Relaxed point defects in ZnGa2GeN4 (Pmn21)

Each is one defect in a periodic cell, named by the atoms that it adds and removes. Nearby atoms may have rearranged, and its site needn't be the most stable one. Unless it was free, the lattice is the bulk crystal's, which may come from another functional.

One N vacancy (Ga16Ge8N31Zn8, charge +3), loosely relaxed in r2SCAN:
63
Lattice="6.3952 5.4794 -5.1858 6.3952 -5.4794 -5.1858 -6.3952 5.4794 -5.1858" pbc="T T T"
Ge 6.384 4.501 -12.975
Zn 3.213 4.606 -12.921
N 4.872 3.662 -12.308
N 7.908 3.653 -12.318
N 3.202 6.495 -12.253
Ge 3.23 0.927 -10.394
Zn 6.401 0.913 -10.353
Ge 9.577 0.948 -10.379
Ga 1.618 3.656 -10.379
Ga 4.807 3.652 -10.369
Ga 7.991 3.656 -10.374
Ge 3.191 6.437 -10.386
Ga 1.611 9.144 -10.371
N 1.683 1.82 -9.754
N 3.19 4.636 -9.816
N 4.712 1.829 -9.736
N 8.078 1.826 -9.732
N -0.01 4.478 -9.693
N 6.398 4.47 -9.656
N 1.684 7.313 -9.735
N 0.004 9.947 -9.654
Ga 1.605 1.46 -7.913
Ge -0.296 4.731 -7.925
Zn 3.48 4.737 -7.877
Zn 3.202 -0.933 -7.785
Ga -1.599 1.795 -7.808
Ga 4.81 1.827 -7.803
Ga 7.995 1.82 -7.789
Ge 6.428 4.528 -7.79
Ga 1.608 7.322 -7.808
Ga -1.647 7.356 -7.791
Ge 6.37 -0.917 -7.74
N -0.015 0.829 -7.216
N 6.39 0.859 -7.226
N -0.002 6.359 -7.212
N 4.871 -1.83 -7.135
N 7.9 -1.835 -7.149
N 3.199 1.045 -7.051
N -1.462 3.622 -7.114
N 4.905 3.638 -7.133
N 7.923 3.64 -7.127
N -3.194 6.472 -7.071
N 3.181 6.486 -7.065
Zn 6.363 -4.605 -5.21
Ga 4.755 -1.852 -5.212
Zn -0.017 0.887 -5.175
Ge 3.204 0.934 -5.176
Zn 6.404 0.957 -5.219
Ga 4.817 3.648 -5.197
Ga -1.598 3.651 -5.155
Ga 1.644 3.655 -4.749
N 3.223 4.635 -4.652
N 4.703 -3.66 -4.553
N 3.201 -0.846 -4.629
N -3.186 4.637 -4.629
N -1.687 1.826 -4.545
N 1.675 1.8 -4.53
N 4.706 1.829 -4.539
N -0.005 4.486 -4.451
Zn 3.154 -0.904 -2.601
Ga -1.585 1.832 -2.606
Ga 1.573 1.778 -2.546
N -0.018 0.828 -2.039

One N vacancy (Ga16Ge8N31Zn8, charge -3), loosely relaxed in r2SCAN:
63
Lattice="6.3952 5.4794 -5.1858 6.3952 -5.4794 -5.1858 -6.3952 5.4794 -5.1858" pbc="T T T"
Ge 6.418 4.595 -12.969
N 4.873 3.738 -12.32
N 7.911 3.66 -12.325
N 3.224 6.531 -12.261
Ge 3.192 0.931 -10.381
Zn 6.381 0.873 -10.387
Ge 9.575 0.903 -10.381
Ga 4.772 3.665 -10.374
Ga 7.993 3.655 -10.38
Zn -0.016 6.377 -10.358
Ge 3.198 6.417 -10.387
Ga 1.604 9.142 -10.384
Ga 1.552 3.646 -10.314
N 3.186 4.639 -9.854
N 1.666 1.773 -9.775
N 4.696 1.836 -9.713
N 8.077 1.829 -9.735
N -0.062 4.498 -9.701
N 6.387 4.46 -9.661
N 1.693 7.319 -9.73
N -0.006 9.933 -9.656
Ge 6.372 -0.957 -7.751
Zn 3.216 -0.946 -7.804
Zn 9.549 -0.877 -7.771
Ga 4.804 1.811 -7.761
Ga 8.003 1.828 -7.792
Ga -1.532 1.865 -7.783
Zn 2.913 4.337 -7.782
Ge 6.385 4.532 -7.788
Zn -3.12 4.586 -7.771
Ga 1.563 7.289 -7.773
Ga -1.628 7.38 -7.796
Ga 1.804 2.045 -7.721
Ge 0.259 4.622 -7.704
N 0.087 0.908 -7.245
N 6.423 0.854 -7.217
N -0.084 6.487 -7.212
N 4.864 -1.906 -7.131
N 7.893 -1.837 -7.102
N 4.885 3.65 -7.13
N -1.431 3.681 -7.147
N 7.923 3.666 -7.147
N 3.156 6.403 -7.075
N -3.185 6.499 -7.065
N 3.294 0.87 -7.037
Ga 1.551 3.614 -5.379
Zn 6.385 -4.59 -5.178
Ga 4.78 -1.829 -5.186
Zn 0.031 0.917 -5.208
Ge 3.191 0.915 -5.176
Ga -1.559 3.657 -5.213
Ga 4.758 3.672 -5.193
N -3.187 4.614 -4.654
N 3.181 -0.873 -4.609
N 3.18 4.626 -4.602
N 4.69 -3.67 -4.546
N -1.684 1.816 -4.549
N 1.692 1.772 -4.476
N 4.69 1.849 -4.549
N -0.025 4.481 -4.413
Ga -1.631 1.759 -2.604
Ga 1.583 1.813 -2.565
N -0.027 0.824 -2.034

One N vacancy (Ga16Ge8N31Zn8, charge +1), loosely relaxed in r2SCAN:
63
Lattice="6.3952 5.4794 -5.1858 6.3952 -5.4794 -5.1858 -6.3952 5.4794 -5.1858" pbc="T T T"
Ge 6.394 4.634 -12.947
N 4.893 3.678 -12.319
N 7.895 3.679 -12.32
N 3.197 6.475 -12.248
Ge 3.206 0.929 -10.378
Zn 6.394 0.897 -10.369
Ge 9.58 0.929 -10.377
Ga 1.597 3.659 -10.378
Ga 4.783 3.656 -10.379
Ga 8.004 3.656 -10.38
Ge 3.184 6.408 -10.372
Ga 1.599 9.144 -10.364
N 3.189 4.628 -9.812
N 1.675 1.815 -9.732
N 4.705 1.831 -9.728
N 8.082 1.831 -9.728
N -0.002 4.469 -9.661
N 6.393 4.46 -9.661
N 1.686 7.313 -9.728
N -0.001 9.966 -9.644
Zn 3.201 -0.913 -7.781
Ge 6.394 -0.947 -7.785
Zn 9.587 -0.913 -7.782
Ga -1.652 1.839 -7.809
Ga 1.65 1.84 -7.809
Ga 4.807 1.823 -7.786
Ga 7.981 1.823 -7.786
Ge -0.002 4.548 -7.796
Ge 6.394 4.528 -7.777
Zn 3.199 4.579 -7.776
Ga -1.581 7.319 -7.785
Ga 1.579 7.319 -7.785
N 6.394 0.837 -7.223
N -0.001 6.324 -7.223
N 4.883 -1.837 -7.136
N 7.905 -1.837 -7.136
N 3.196 0.996 -7.062
N -1.494 3.632 -7.135
N 1.491 3.633 -7.135
N 4.879 3.648 -7.129
N 7.909 3.648 -7.129
N -3.182 6.493 -7.065
N 3.181 6.494 -7.065
Zn 6.393 -4.592 -5.219
Ga 4.795 -1.82 -5.192
Ge 3.21 0.929 -5.185
Zn 6.395 0.901 -5.185
Ga -1.602 3.66 -5.185
Ga 1.599 3.661 -5.185
Ga 4.793 3.664 -5.178
Zn -0.001 0.894 -5.028
N 3.203 -0.851 -4.626
N -1.688 1.82 -4.56
N 1.685 1.82 -4.56
N -3.192 4.63 -4.635
N 3.189 4.629 -4.636
N 4.716 -3.665 -4.546
N 4.708 1.833 -4.543
N -0.002 4.464 -4.471
Zn 3.193 -0.9 -2.59
Ga -1.604 1.817 -2.591
Ga 1.603 1.817 -2.591
N -0.001 0.84 -2.061

One N vacancy (Ga16Ge8N31Zn8, charge -1), loosely relaxed in r2SCAN:
63
Lattice="6.3952 5.4794 -5.1858 6.3952 -5.4794 -5.1858 -6.3952 5.4794 -5.1858" pbc="T T T"
Ge 6.396 4.547 -12.955
Zn 3.208 4.592 -12.968
N 4.878 3.669 -12.31
N 7.915 3.67 -12.31
N 3.205 6.493 -12.245
Ga 1.391 3.695 -10.451
Zn 0.001 0.89 -10.364
Ge 3.165 0.964 -10.37
Ge 9.627 0.961 -10.37
Ga 4.749 3.658 -10.367
Ga 8.042 3.657 -10.367
Ge 3.177 6.398 -10.375
Ga 1.595 9.124 -10.373
Zn 6.397 0.918 -10.315
Zn 0.001 6.258 -10.349
N 3.101 4.61 -9.831
N 4.68 1.837 -9.705
N 8.113 1.836 -9.706
N 1.65 1.87 -9.72
N 6.395 4.457 -9.662
N 1.652 7.275 -9.716
N 0.002 9.938 -9.645
Ge 6.395 -0.959 -7.812
Zn 3.187 -0.887 -7.788
Ga 4.797 1.816 -7.769
Ga 7.999 1.815 -7.77
Ga -1.585 1.864 -7.769
Ga 1.591 1.861 -7.763
Ge 6.398 4.531 -7.786
Zn -3.154 4.565 -7.776
Ge 0.02 4.617 -7.828
Zn 3.163 4.564 -7.775
Ga -1.575 7.304 -7.746
Ga 1.579 7.305 -7.747
N 4.856 -1.847 -7.245
N 7.932 -1.845 -7.233
N 0.002 0.85 -7.228
N 6.397 0.829 -7.224
N 3.197 1.011 -7.057
N 4.887 3.648 -7.133
N 7.911 3.649 -7.135
N -1.507 3.658 -7.086
N 1.528 3.65 -7.07
N 0.003 6.411 -7.101
N -3.195 6.488 -7.057
N 3.199 6.488 -7.058
Ga 4.997 -1.787 -5.281
Zn 0.002 0.896 -5.196
Ge 3.221 0.916 -5.186
Ga 4.805 3.643 -5.185
Ga -1.61 3.664 -5.177
Ga 1.617 3.66 -5.166
N 3.295 -0.872 -4.646
N -1.699 1.802 -4.553
N -3.23 4.648 -4.632
N 3.235 4.647 -4.626
N 4.745 -3.61 -4.54
N 1.703 1.799 -4.546
N 4.746 1.793 -4.529
N 0.002 4.474 -4.481
Ga -1.601 1.796 -2.616
Ga 1.604 1.797 -2.61
N 0.001 0.834 -2.04

One N vacancy (Ga16Ge8N31Zn8, charge +2, atomic moments summing to 0.6 μB), loosely relaxed in r2SCAN:
63
Lattice="6.3952 5.4794 -5.1858 6.3952 -5.4794 -5.1858 -6.3952 5.4794 -5.1858" pbc="T T T"
Ge 6.394 4.52 -12.976
Zn 3.21 4.583 -12.944
N 4.886 3.646 -12.324
N 7.909 3.655 -12.318
N 3.192 6.481 -12.253
Ge 3.215 0.933 -10.385
Zn 6.395 0.911 -10.366
Ge 9.579 0.955 -10.38
Ga 1.605 3.66 -10.393
Ga 4.802 3.651 -10.381
Ga 7.992 3.658 -10.373
Zn 0.003 6.397 -10.373
Ge 3.187 6.43 -10.383
Ga 1.605 9.143 -10.374
N 3.189 4.632 -9.821
N 1.683 1.832 -9.747
N 4.708 1.83 -9.732
N 8.076 1.829 -9.727
N 0.001 4.468 -9.672
N 6.393 4.471 -9.658
N 1.681 7.313 -9.733
N 0.001 9.954 -9.657
Ga 1.582 1.638 -7.858
Zn 3.384 4.689 -7.853
Zn 3.194 -0.912 -7.782
Ge 6.379 -0.927 -7.754
Ga -1.612 1.809 -7.793
Ga 4.808 1.825 -7.797
Ga 7.986 1.819 -7.783
Ge 6.416 4.537 -7.79
Ge -0.051 4.573 -7.819
Ga -1.608 7.3 -7.788
Ga 1.594 7.314 -7.796
N 7.903 -1.832 -7.152
N -0.019 0.843 -7.218
N 6.386 0.852 -7.218
N 0.013 6.323 -7.217
N 4.871 -1.825 -7.128
N 3.186 1.048 -7.058
N -1.486 3.636 -7.126
N 4.892 3.645 -7.135
N 7.918 3.647 -7.133
N -3.198 6.482 -7.067
N 3.184 6.485 -7.067
Zn 6.374 -4.59 -5.198
Ga 4.774 -1.833 -5.187
Zn -0.023 0.89 -5.178
Ge 3.203 0.934 -5.182
Ga 4.813 3.648 -5.193
Ga -1.614 3.653 -5.176
Ga 1.617 3.66 -4.909
N 3.208 4.635 -4.662
N 3.196 -0.842 -4.629
N -3.196 4.639 -4.628
N 4.701 -3.657 -4.546
N -1.694 1.828 -4.542
N 1.674 1.811 -4.547
N 4.705 1.827 -4.541
N -0.017 4.481 -4.46
Zn 3.188 -0.897 -2.596
Ga -1.59 1.833 -2.601
Ga 1.581 1.8 -2.57
N -0.01 0.839 -2.04

One N vacancy (Ga16Ge8N31Zn8, charge -2, atomic moments summing to 0.7 μB), loosely relaxed in r2SCAN:
63
Lattice="6.3952 5.4794 -5.1858 6.3952 -5.4794 -5.1858 -6.3952 5.4794 -5.1858" pbc="T T T"
Ge 6.396 4.542 -12.974
Zn 3.209 4.58 -12.956
N 4.894 3.64 -12.327
N 7.899 3.639 -12.331
N 3.205 6.489 -12.253
Zn 0 0.941 -10.357
Zn 6.398 0.879 -10.372
Ge 3.157 0.971 -10.371
Ge 9.642 0.987 -10.373
Ga 4.792 3.645 -10.382
Ga 7.995 3.649 -10.385
Ga 1.484 3.833 -10.356
Ge 3.196 6.408 -10.377
Ga 1.589 9.108 -10.373
N 3.249 4.64 -9.809
N 4.694 1.823 -9.729
N 8.099 1.828 -9.732
N 1.663 1.91 -9.725
N 6.392 4.459 -9.656
N 1.644 7.257 -9.74
N 0.002 9.96 -9.663
Ge 0.032 4.48 -7.888
Ge 6.395 -0.954 -7.775
Zn 3.188 -0.902 -7.778
Ga 4.799 1.812 -7.783
Ga 7.997 1.814 -7.787
Ga -1.588 1.869 -7.777
Ga 1.6 1.863 -7.767
Ge 6.399 4.529 -7.783
Zn -3.162 4.562 -7.772
Zn 3.176 4.564 -7.768
Ga -1.57 7.269 -7.776
Ga 1.573 7.27 -7.78
N 6.4 0.853 -7.28
N 4.857 -1.849 -7.21
N 7.932 -1.845 -7.189
N 0.002 0.845 -7.232
N 0.004 6.317 -7.192
N 3.199 1.001 -7.061
N -1.53 3.642 -7.052
N 4.892 3.642 -7.131
N 7.908 3.643 -7.133
N -3.196 6.486 -7.057
N 3.2 6.489 -7.06
N 1.566 3.63 -7.024
Ga 4.912 -1.612 -5.203
Zn 6.367 0.606 -5.206
Zn 0 0.902 -5.19
Ge 3.193 0.931 -5.184
Ga 4.805 3.638 -5.185
Ga -1.611 3.67 -5.153
Ga 1.628 3.674 -5.133
N 3.138 -0.838 -4.623
N -3.243 4.652 -4.624
N 3.254 4.671 -4.613
N 4.742 -3.544 -4.55
N -1.69 1.818 -4.541
N 1.686 1.819 -4.529
N 4.732 1.798 -4.545
N 0.004 4.472 -4.456
Ga -1.598 1.809 -2.602
Ga 1.601 1.81 -2.591
N 0 0.831 -2.032

One Zn vacancy (Ga16Ge8N32Zn7, charge -2), relaxed in r2SCAN:
63
Lattice="6.3952 5.4794 -5.1858 6.3952 -5.4794 -5.1858 -6.3952 5.4794 -5.1858" pbc="T T T"
Ge 6.395 4.538 -12.995
Zn 3.199 4.58 -12.962
N 4.879 3.651 -12.307
N 7.911 3.651 -12.306
N 3.201 6.491 -12.248
Zn 6.395 0.893 -10.381
Ge 3.176 0.955 -10.364
Ge 9.613 0.954 -10.363
Ga 1.596 3.626 -10.366
Ga 4.791 3.648 -10.366
Ga 7.998 3.648 -10.366
Zn 0 6.391 -10.364
Ge 3.207 6.422 -10.377
Ga 1.58 9.171 -10.368
N 3.201 4.643 -9.818
N 4.735 1.812 -9.732
N 8.055 1.812 -9.732
N 1.768 1.881 -9.696
N 6.394 4.449 -9.66
N 0 4.481 -9.659
N 1.7 7.308 -9.737
N -0.001 9.82 -9.611
Zn 3.195 -0.899 -7.777
Ge 6.395 -0.942 -7.778
Ga -1.579 1.808 -7.824
Ga 1.578 1.808 -7.824
Ga 4.796 1.824 -7.786
Ga 7.994 1.825 -7.786
Ge 0 4.54 -7.788
Zn -3.196 4.58 -7.777
Zn 3.195 4.58 -7.777
Ge 6.395 4.57 -7.771
Ga -1.601 7.312 -7.793
Ga 1.601 7.312 -7.793
N -0.001 0.837 -7.205
N 6.395 0.845 -7.222
N 0 6.329 -7.238
N 4.882 -1.824 -7.134
N 7.908 -1.824 -7.134
N 3.194 1.011 -7.063
N -1.505 3.65 -7.131
N 1.505 3.649 -7.13
N 4.884 3.649 -7.136
N 7.906 3.649 -7.136
N -3.191 6.491 -7.061
N 3.191 6.491 -7.06
Ga 4.799 -1.853 -5.18
Zn -0.001 0.891 -5.164
Ge 3.187 0.943 -5.192
Ga -1.608 3.657 -5.188
Ga 1.607 3.657 -5.187
Ga 4.814 3.691 -5.183
N 3.193 -0.836 -4.632
N 4.694 1.828 -4.551
N -3.194 4.639 -4.632
N 3.193 4.638 -4.632
N 4.627 -3.599 -4.511
N -1.691 1.84 -4.537
N 1.69 1.839 -4.537
N -0.001 4.465 -4.468
Ga -1.568 1.8 -2.561
Ga 1.568 1.8 -2.561
N 0 0.846 -2.131

One Zn vacancy (Ga16Ge8N32Zn7, charge -1, atomic moments summing to 0.7 μB), relaxed in r2SCAN:
63
Lattice="6.3952 5.4794 -5.1858 6.3952 -5.4794 -5.1858 -6.3952 5.4794 -5.1858" pbc="T T T"
Ge 6.395 4.529 -12.998
Zn 3.202 4.575 -12.964
N 4.879 3.65 -12.306
N 7.911 3.65 -12.306
N 3.2 6.485 -12.25
Ge 3.19 0.92 -10.391
Zn 6.395 0.892 -10.38
Ge 9.599 0.919 -10.391
Ga 1.594 3.663 -10.386
Ga 4.795 3.658 -10.37
Ga 7.994 3.658 -10.37
Zn 0 6.395 -10.366
Ge 3.204 6.422 -10.377
Ga 1.572 9.163 -10.37
N 3.201 4.639 -9.817
N 4.714 1.819 -9.726
N 8.075 1.819 -9.726
N 1.808 1.908 -9.674
N 6.395 4.449 -9.652
N 0 4.479 -9.658
N 1.697 7.305 -9.738
N 0 9.841 -9.615
Zn 3.192 -0.904 -7.778
Ge 6.395 -0.943 -7.786
Ga -1.578 1.808 -7.781
Ga 1.578 1.808 -7.781
Ga 4.798 1.825 -7.773
Ga 7.992 1.825 -7.773
Ge 0 4.543 -7.785
Zn 3.2 4.577 -7.777
Ge 6.394 4.574 -7.762
Ga -1.598 7.314 -7.796
Ga 1.597 7.314 -7.796
N 0 0.832 -7.21
N 6.395 0.841 -7.226
N 0 6.33 -7.23
N 4.882 -1.826 -7.141
N 7.908 -1.826 -7.141
N 3.195 1.005 -7.064
N 4.884 3.648 -7.135
N 7.906 3.649 -7.136
N -1.507 3.651 -7.134
N 1.507 3.651 -7.133
N -3.193 6.491 -7.07
N 3.193 6.491 -7.07
Ga 4.8 -1.816 -5.2
Zn 0 0.887 -5.161
Ge 3.191 0.942 -5.191
Ga -1.607 3.651 -5.189
Ga 1.606 3.651 -5.188
Ga 4.823 3.683 -5.184
N 3.193 -0.841 -4.631
N 4.697 1.825 -4.551
N -3.198 4.627 -4.634
N 3.197 4.627 -4.633
N 4.585 -3.571 -4.488
N -1.69 1.833 -4.543
N 1.689 1.833 -4.543
N -0.001 4.47 -4.475
Zn 3.195 -0.902 -2.591
Ga -1.564 1.8 -2.573
Ga 1.564 1.8 -2.573
N -0.001 0.851 -2.105

One Ga vacancy (Ga15Ge8N32Zn8, charge -3), relaxed in r2SCAN:
63
Lattice="6.3952 5.4794 -5.1858 6.3952 -5.4794 -5.1858 -6.3952 5.4794 -5.1858" pbc="T T T"
Zn 3.204 4.591 -12.949
Ge 6.37 4.573 -12.944
N 4.861 3.61 -12.319
N 7.888 3.637 -12.323
N 3.179 6.514 -12.25
Zn 6.384 0.89 -10.384
Ge 9.598 0.934 -10.38
Ge 3.155 0.965 -10.361
Ga 4.793 3.651 -10.381
Ga 8 3.662 -10.384
Ge 3.207 6.425 -10.383
Ga 1.601 9.147 -10.36
Zn 0.027 0.913 -10.306
Ga 1.602 3.624 -10.336
N 1.667 1.831 -9.878
N 3.21 4.648 -9.826
N 4.711 1.826 -9.726
N 8.08 1.826 -9.735
N 1.691 7.308 -9.724
N -0.005 4.485 -9.649
N 6.398 4.459 -9.649
N -0.007 9.934 -9.646
Ge 6.395 -0.929 -7.778
Zn 3.156 -0.839 -7.776
Ga -1.543 1.804 -7.769
Ga 4.752 1.812 -7.768
Ga 7.987 1.828 -7.787
Ge 0.047 4.517 -7.756
Zn 3.175 4.541 -7.781
Ge 6.392 4.545 -7.783
Zn -3.185 4.572 -7.777
Ga -1.609 7.286 -7.79
Ga 1.582 7.291 -7.772
N -0.123 0.775 -7.164
N 6.415 0.858 -7.232
N -0.023 6.342 -7.234
N 4.893 -1.835 -7.131
N 7.909 -1.802 -7.138
N -1.508 3.65 -7.134
N 4.893 3.658 -7.13
N 7.901 3.653 -7.126
N 1.541 3.8 -7.087
N -3.183 6.455 -7.079
N 3.209 6.513 -7.062
N 3.307 0.937 -7.03
Ga 4.791 -1.811 -5.185
Zn 0.04 0.922 -5.236
Ge 3.2 0.939 -5.242
Zn 6.384 0.9 -5.189
Ga 1.6 3.642 -5.237
Ga -1.604 3.666 -5.191
Ga 4.789 3.655 -5.183
N 3.187 -0.856 -4.614
N -3.198 4.633 -4.638
N 3.208 4.64 -4.613
N 4.697 -3.642 -4.54
N -1.687 1.84 -4.533
N 1.704 1.833 -4.513
N 4.71 1.836 -4.534
N -0.007 4.471 -4.46
Ga -1.585 1.827 -2.593
Ga 1.61 1.826 -2.562
N -0.006 0.84 -2.041

One Ga vacancy (Ga15Ge8N32Zn8, charge -2, atomic moments summing to 0.7 μB), loosely relaxed in r2SCAN:
63
Lattice="6.3952 5.4794 -5.1858 6.3952 -5.4794 -5.1858 -6.3952 5.4794 -5.1858" pbc="T T T"
Zn 3.201 4.583 -12.954
Ge 6.387 4.557 -12.957
N 4.875 3.621 -12.321
N 7.898 3.639 -12.322
N 3.181 6.503 -12.253
Zn 6.384 0.895 -10.377
Ge 9.595 0.934 -10.378
Ge 3.152 0.97 -10.361
Ga 4.792 3.653 -10.379
Ga 8.001 3.662 -10.38
Ge 3.205 6.424 -10.382
Ga 1.604 9.15 -10.366
Zn 0.03 0.919 -10.31
Ga 1.604 3.621 -10.344
N 1.666 1.834 -9.849
N 3.206 4.646 -9.828
N 4.709 1.828 -9.729
N 8.08 1.827 -9.735
N -0.003 4.482 -9.657
N 6.398 4.461 -9.651
N 1.691 7.312 -9.728
N -0.004 9.94 -9.649
Ge 6.393 -0.931 -7.782
Zn 3.16 -0.847 -7.786
Ga -1.564 1.813 -7.78
Ga 4.763 1.823 -7.78
Ga 7.985 1.829 -7.788
Ge 0.022 4.519 -7.778
Zn 3.191 4.545 -7.791
Ge 6.394 4.547 -7.782
Zn -3.189 4.577 -7.776
Ga -1.599 7.284 -7.788
Ga 1.589 7.294 -7.779
N 6.405 0.857 -7.231
N -0.006 6.33 -7.229
N 4.881 -1.829 -7.137
N 7.906 -1.802 -7.141
N -0.145 0.769 -7.137
N -1.508 3.646 -7.135
N 4.892 3.657 -7.13
N 7.903 3.653 -7.13
N 1.543 3.802 -7.082
N -3.177 6.464 -7.078
N 3.204 6.496 -7.065
N 3.309 0.935 -7.024
Ga 4.791 -1.813 -5.19
Zn 0.034 0.917 -5.205
Ge 3.199 0.941 -5.215
Zn 6.389 0.901 -5.19
Ga 1.599 3.638 -5.206
Ga -1.608 3.667 -5.189
Ga 4.793 3.658 -5.184
N 3.191 -0.853 -4.618
N -3.197 4.639 -4.641
N 3.204 4.636 -4.621
N 4.698 -3.645 -4.543
N -1.688 1.839 -4.535
N 1.697 1.829 -4.511
N 4.713 1.837 -4.535
N -0.008 4.472 -4.466
Ga -1.588 1.824 -2.593
Ga 1.608 1.826 -2.552
N -0.007 0.843 -2.04

One Ge vacancy (Ga16Ge7N32Zn8, charge -4), relaxed in r2SCAN:
63
Lattice="6.3952 5.4794 -5.1858 6.3952 -5.4794 -5.1858 -6.3952 5.4794 -5.1858" pbc="T T T"
Ge 6.396 4.534 -12.961
N 4.86 3.686 -12.326
N 7.931 3.686 -12.326
N 3.173 6.436 -12.252
Zn 0.001 0.906 -10.356
Ge 3.197 0.944 -10.372
Zn 6.396 0.855 -10.439
Ge 9.594 0.944 -10.372
Ga 4.783 3.65 -10.388
Ga 8.008 3.65 -10.388
Ge 3.203 6.412 -10.384
Ga 1.629 9.147 -10.378
Ga 1.547 3.682 -10.325
Zn 0.001 6.348 -10.303
N 0 4.505 -9.83
N 3.207 4.632 -9.82
N 1.684 1.814 -9.726
N 4.694 1.84 -9.707
N 8.098 1.84 -9.707
N 6.395 4.455 -9.659
N 1.714 7.332 -9.73
N 0 9.937 -9.656
Zn 3.218 -0.914 -7.782
Zn 9.573 -0.914 -7.782
Ga 4.792 1.826 -7.768
Ga 8 1.826 -7.768
Ga -1.59 1.874 -7.758
Ga 1.591 1.874 -7.758
Ge 6.396 4.532 -7.783
Zn -3.109 4.574 -7.774
Zn 3.11 4.574 -7.775
Ga -1.537 7.262 -7.764
Ga 1.539 7.263 -7.764
Ge 6.396 -0.95 -7.744
N 0 0.831 -7.23
N 6.396 0.865 -7.243
N 0.001 6.486 -7.162
N 4.871 -1.857 -7.145
N 7.921 -1.857 -7.145
N 3.224 0.957 -7.066
N -1.663 3.561 -7.078
N 1.665 3.561 -7.078
N 4.893 3.663 -7.134
N 7.899 3.662 -7.134
N -3.199 6.502 -7.056
N 3.2 6.502 -7.056
Ga -1.58 3.656 -5.256
Ga 1.581 3.657 -5.257
Zn 0 0.899 -5.199
Ge 3.194 0.933 -5.198
Ga 4.767 3.667 -5.192
Ga 4.848 -1.798 -5.138
N 3.188 -0.848 -4.634
N -3.194 4.651 -4.613
N 3.194 4.651 -4.613
N 4.712 -3.666 -4.54
N -1.677 1.799 -4.523
N 1.678 1.8 -4.524
N 4.682 1.853 -4.544
N 0.001 4.459 -4.435
Ga -1.603 1.814 -2.595
Ga 1.605 1.814 -2.595
N 0.001 0.834 -2.035

One Ge vacancy (Ga16Ge7N32Zn8, charge -3, atomic moments summing to 0.7 μB), loosely relaxed in r2SCAN:
63
Lattice="6.3952 5.4794 -5.1858 6.3952 -5.4794 -5.1858 -6.3952 5.4794 -5.1858" pbc="T T T"
Ge 6.395 4.529 -12.967
N 4.862 3.681 -12.327
N 7.929 3.682 -12.327
N 3.185 6.459 -12.252
Zn 0 0.906 -10.366
Ge 3.198 0.943 -10.377
Zn 6.396 0.863 -10.418
Ge 9.592 0.944 -10.376
Ga 4.782 3.65 -10.387
Ga 8.008 3.65 -10.387
Ge 3.198 6.41 -10.38
Ga 1.623 9.144 -10.376
Ga 1.544 3.683 -10.332
Zn 0.001 6.341 -10.303
N 0 4.5 -9.801
N 3.204 4.63 -9.819
N 1.685 1.815 -9.732
N 4.695 1.837 -9.71
N 8.096 1.837 -9.711
N 6.395 4.454 -9.66
N 1.709 7.329 -9.73
N 0 9.94 -9.66
Zn 3.213 -0.906 -7.782
Zn 9.578 -0.906 -7.782
Ga -1.58 1.85 -7.777
Ga 1.581 1.848 -7.777
Ga 4.796 1.823 -7.772
Ga 7.995 1.823 -7.772
Ge 6.396 4.533 -7.787
Zn -3.106 4.579 -7.779
Zn 3.109 4.579 -7.779
Ga -1.549 7.271 -7.772
Ga 1.551 7.272 -7.772
Ge 6.396 -0.946 -7.736
N 0 0.827 -7.229
N 6.396 0.866 -7.236
N 4.868 -1.851 -7.149
N 7.923 -1.852 -7.149
N 3.211 0.979 -7.066
N -1.637 3.559 -7.071
N 1.645 3.555 -7.067
N 4.88 3.663 -7.137
N 7.912 3.664 -7.138
N -3.196 6.496 -7.061
N 0.002 6.5 -7.148
N 3.198 6.496 -7.061
Zn 0 0.894 -5.195
Ge 3.198 0.93 -5.194
Ga -1.577 3.655 -5.219
Ga 1.578 3.655 -5.217
Ga 4.773 3.664 -5.19
Ga 4.851 -1.797 -5.147
N 3.191 -0.85 -4.634
N -3.192 4.646 -4.622
N 3.193 4.646 -4.621
N 4.711 -3.664 -4.546
N -1.68 1.803 -4.529
N 1.68 1.802 -4.529
N 4.686 1.849 -4.544
N 0.001 4.466 -4.432
Ga -1.603 1.815 -2.595
Ga 1.604 1.815 -2.595
N 0.001 0.835 -2.04

One interstitial N atom (Ga16Ge8N33Zn8, charge +1, atomic moments summing to 1.5 μB), loosely relaxed in r2SCAN:
65
Lattice="6.3952 5.4794 -5.1858 6.3952 -5.4794 -5.1858 -6.3952 5.4794 -5.1858" pbc="T T T"
Ge 6.395 4.517 -13.003
Zn 3.202 4.601 -12.948
N 7.909 3.636 -12.353
N 4.879 3.675 -12.347
N 3.219 6.503 -12.286
Ge 3.232 0.907 -10.44
Zn 6.394 0.904 -10.373
Ge 9.595 0.929 -10.399
Ga 1.625 3.636 -10.354
Ga 4.819 3.647 -10.413
Ga 8.008 3.645 -10.412
Ge 3.212 6.435 -10.424
Ga 1.61 9.126 -10.4
N 3.231 4.649 -9.893
N 1.686 1.753 -9.836
N 4.703 1.83 -9.75
N 8.086 1.818 -9.76
N 1.7 7.298 -9.752
N 6.415 4.464 -9.692
N 0.005 9.929 -9.683
N 0.002 4.46 -9.648
Ga 1.681 1.501 -7.945
Zn 3.495 4.713 -7.922
Zn 3.232 -0.989 -7.808
Ga -1.574 1.819 -7.819
Ga 4.82 1.807 -7.807
Ga 8.006 1.815 -7.813
Ge 6.446 4.523 -7.822
Ge -0.224 4.682 -7.827
Ga 1.595 7.292 -7.814
Ga -1.636 7.362 -7.832
Ge 6.381 -0.928 -7.738
N 2.082 3.361 -7.567
N 0.031 0.836 -7.259
N 6.414 0.854 -7.221
N 4.956 3.631 -7.158
N 7.93 3.635 -7.156
N -0.057 6.409 -7.242
N 4.898 -1.861 -7.123
N 7.907 -1.831 -7.132
N 3.266 0.9 -7.088
N -1.577 3.649 -7.146
N -3.186 6.481 -7.113
N 3.204 6.485 -7.09
N 1.192 3.904 -6.824
Zn 6.371 -4.618 -5.242
Ga 4.785 -1.844 -5.198
Zn 0.019 0.896 -5.211
Ge 3.203 0.922 -5.217
Zn 6.409 0.911 -5.204
Ga 4.8 3.648 -5.223
Ga -1.602 3.651 -5.19
Ga 1.59 3.687 -4.924
N 3.199 -0.855 -4.653
N -3.192 4.62 -4.654
N 4.716 -3.669 -4.568
N -1.669 1.822 -4.569
N 4.706 1.824 -4.583
N 3.22 4.634 -4.635
N 1.696 1.819 -4.549
N -0.045 4.497 -4.41
Zn 3.155 -0.902 -2.635
Ga -1.571 1.821 -2.624
Ga 1.588 1.807 -2.585
N 0.002 0.822 -2.076
